Relaxed crystal structures

NaAlSn5 (P1), relaxed in r2SCAN+rVV10:
{"group": "P1", "cell": {"a": 6.437, "b": 6.527, "c": 6.102, "alpha": 91.02, "beta": 89.29, "gamma": 120.61}, "sites": [["Na", "1a", 0.14, 0.103, 0.625], ["Al", "1a", 0.2023, 0.4913, 0.2841], ["Sn", "1a", 0.4965, 0.7788, 0.608], ["Sn", "1a", 0.21, 0.7752, 0.9705], ["Sn", "1a", 0.7339, 0.5488, 0.7915], ["Sn", "1a", 0.417, 0.2526, 0.1296], ["Sn", "1a", 0.7459, 0.255, 0.444]]}

NaAlGe5 (P1), relaxed in r2SCAN+rVV10:
{"group": "P1", "cell": {"a": 5.776, "b": 5.804, "c": 5.494, "alpha": 92.13, "beta": 89.05, "gamma": 120.92}, "sites": [["Na", "1a", 0.14, 0.103, 0.625], ["Al", "1a", 0.2033, 0.4847, 0.2671], ["Ge", "1a", 0.5035, 0.7738, 0.6114], ["Ge", "1a", 0.2143, 0.7729, 0.9493], ["Ge", "1a", 0.7378, 0.5416, 0.7879], ["Ge", "1a", 0.4351, 0.2408, 0.1194], ["Ge", "1a", 0.7358, 0.2409, 0.4449]]}

LiAlGe5 (C2), relaxed in r2SCAN+rVV10:
{"group": "C2", "cell": {"a": 5.8, "b": 9.781, "c": 5.421, "beta": 90.74}, "sites": [["Li", "2a", 0, 0, 0], ["Al", "2b", 0, 0.1729, 0.5], ["Ge", "2a", 0, 0.7091, 0], ["Ge", "4c", 0.1433, 0.3241, 0.8349], ["Ge", "4c", 0.1496, 0.5586, 0.6646]]}

NaAlSi5 (Cmc21), relaxed in r2SCAN+rVV10:
{"group": "Cmc2_1", "cell": {"a": 3.938, "b": 10.863, "c": 13.139}, "sites": [["Na", "4a", 0, 0.2949, 0.25], ["Al", "4a", 0, 0.5654, 0.3382], ["Si", "4a", 0, 0.5742, 0.1484], ["Si", "4a", 0, 0.2385, 0.5478], ["Si", "4a", 0, 0.2456, 0.9451], ["Si", "4a", 0, 0.0212, 0.5793], ["Si", "4a", 0, 0.0362, 0.9054]]}

NaAlSn4Ge (P1), relaxed in r2SCAN+rVV10:
{"group": "P1", "cell": {"a": 6.322, "b": 6.38, "c": 5.963, "alpha": 90.98, "beta": 89.77, "gamma": 120.86}, "sites": [["Na", "1a", 0.14, 0.103, 0.625], ["Al", "1a", 0.1964, 0.4976, 0.2649], ["Sn", "1a", 0.4853, 0.7722, 0.6195], ["Ge", "1a", 0.2077, 0.7744, 0.9641], ["Sn", "1a", 0.7428, 0.5509, 0.804], ["Sn", "1a", 0.4, 0.2325, 0.1264], ["Sn", "1a", 0.7423, 0.2528, 0.4446]]}

KAlSn5 (P1), relaxed in r2SCAN+rVV10:
{"group": "P1", "cell": {"a": 6.492, "b": 6.528, "c": 6.206, "alpha": 93.42, "beta": 87.47, "gamma": 120.13}, "sites": [["K", "1a", 0.14, 0.103, 0.625], ["Al", "1a", 0.1977, 0.4668, 0.2541], ["Sn", "1a", 0.4935, 0.7516, 0.5794], ["Sn", "1a", 0.2079, 0.7454, 0.949], ["Sn", "1a", 0.7337, 0.5254, 0.7738], ["Sn", "1a", 0.4259, 0.2303, 0.1095], ["Sn", "1a", 0.7407, 0.228, 0.415]]}

K4Al4Sn19 (I-43m), relaxed in r2SCAN+rVV10:
{"group": "I-43m", "cell": {"a": 11.908}, "sites": [["K", "8c", 0.1865, 0.1865, 0.1865], ["Al", "8c", 0.369, 0.369, 0.369], ["Sn", "2a", 0, 0, 0], ["Sn", "12d", 0.25, 0.5, 0], ["Sn", "24g", 0.4141, 0.4141, 0.1527]]}

KAlSn5 (P3121), relaxed in r2SCAN+rVV10:
{"group": "P3_121", "cell": {"a": 11.292, "c": 6.167}, "sites": [["K", "3a", 0.4232, 0, "1/3"], ["Al", "3b", 0.5708, 0, "5/6"], ["Sn", "3a", 0.101, 0, "1/3"], ["Sn", "6c", 0.0969, 0.7585, 0.4963], ["Sn", "6c", 0.231, 0.5625, 0.056]]}

K2NaAl3Sn15 (P1), relaxed in r2SCAN+rVV10:
{"group": "P1", "cell": {"a": 6.471, "b": 6.521, "c": 18.521, "alpha": 92.6, "beta": 88.25, "gamma": 120.17}, "sites": [["K", "1a", 0.14, 0.103, 0.2083], ["K", "1a", 0.1429, 0.0986, 0.5466], ["Na", "1a", 0.1448, 0.0864, 0.873], ["Al", "1a", 0.1949, 0.4839, 0.0888], ["Al", "1a", 0.1975, 0.4707, 0.424], ["Al", "1a", 0.21, 0.4634, 0.7598], ["Sn", "1a", 0.4908, 0.7618, 0.1982], ["Sn", "1a", 0.4941, 0.752, 0.5331], ["Sn", "1a", 0.5006, 0.7595, 0.8664], ["Sn", "1a", 0.2062, 0.7514, 0.3217], ["Sn", "1a", 0.2109, 0.7395, 0.657], ["Sn", "1a", 0.2137, 0.7677, 0.9861], ["Sn", "1a", 0.7311, 0.5314, 0.2621], ["Sn", "1a", 0.7344, 0.5229, 0.5983], ["Sn", "1a", 0.7411, 0.5369, 0.9272], ["Sn", "1a", 0.4219, 0.2502, 0.0375], ["Sn", "1a", 0.424, 0.2354, 0.3745], ["Sn", "1a", 0.4316, 0.2229, 0.7111], ["Sn", "1a", 0.7361, 0.2391, 0.1414], ["Sn", "1a", 0.7405, 0.2304, 0.4778], ["Sn", "1a", 0.7565, 0.2327, 0.8137]]}

KAlSn5 (C2), relaxed in r2SCAN+rVV10:
{"group": "C2", "cell": {"a": 6.525, "b": 11.259, "c": 6.195, "beta": 85.92}, "sites": [["K", "2a", 0, 0.03, 0], ["Al", "2b", 0, 0.1839, 0.5], ["Sn", "2a", 0, 0.712, 0], ["Sn", "4c", 0.1437, 0.3242, 0.8136], ["Sn", "4c", 0.1558, 0.563, 0.6453]]}

NaAlSn5 (P21), relaxed in r2SCAN+rVV10:
{"group": "P2_1", "cell": {"a": 13.053, "b": 6.1, "c": 6.439, "beta": 120.46}, "sites": [["Na", "2a", 0.7955, 0.587, 0.1895], ["Al", "2a", 0.9907, 0.2639, 0.2377], ["Sn", "2a", 0.8783, 0.4336, 0.7865], ["Sn", "2a", 0.6425, 0.6135, 0.5474], ["Sn", "2a", 0.5191, 0.7935, 0.7679], ["Sn", "2a", 0.6368, 0.9639, 0.2467], ["Sn", "2a", 0.8783, 0.1035, 0.4666]]}

NaAlSn5 (Cmc21), relaxed in r2SCAN+rVV10:
{"group": "Cmc2_1", "cell": {"a": 4.556, "b": 12.667, "c": 14.821}, "sites": [["Na", "4a", 0, 0.1929, 0.96], ["Al", "4a", 0, 0.0597, 0.3692], ["Sn", "4a", 0, 0.0793, 0.5498], ["Sn", "4a", 0, 0.2437, 0.2751], ["Sn", "4a", 0, 0.2651, 0.659], ["Sn", "4a", 0, 0.4623, 0.3209], ["Sn", "4a", 0, 0.4874, 0.6325]]}
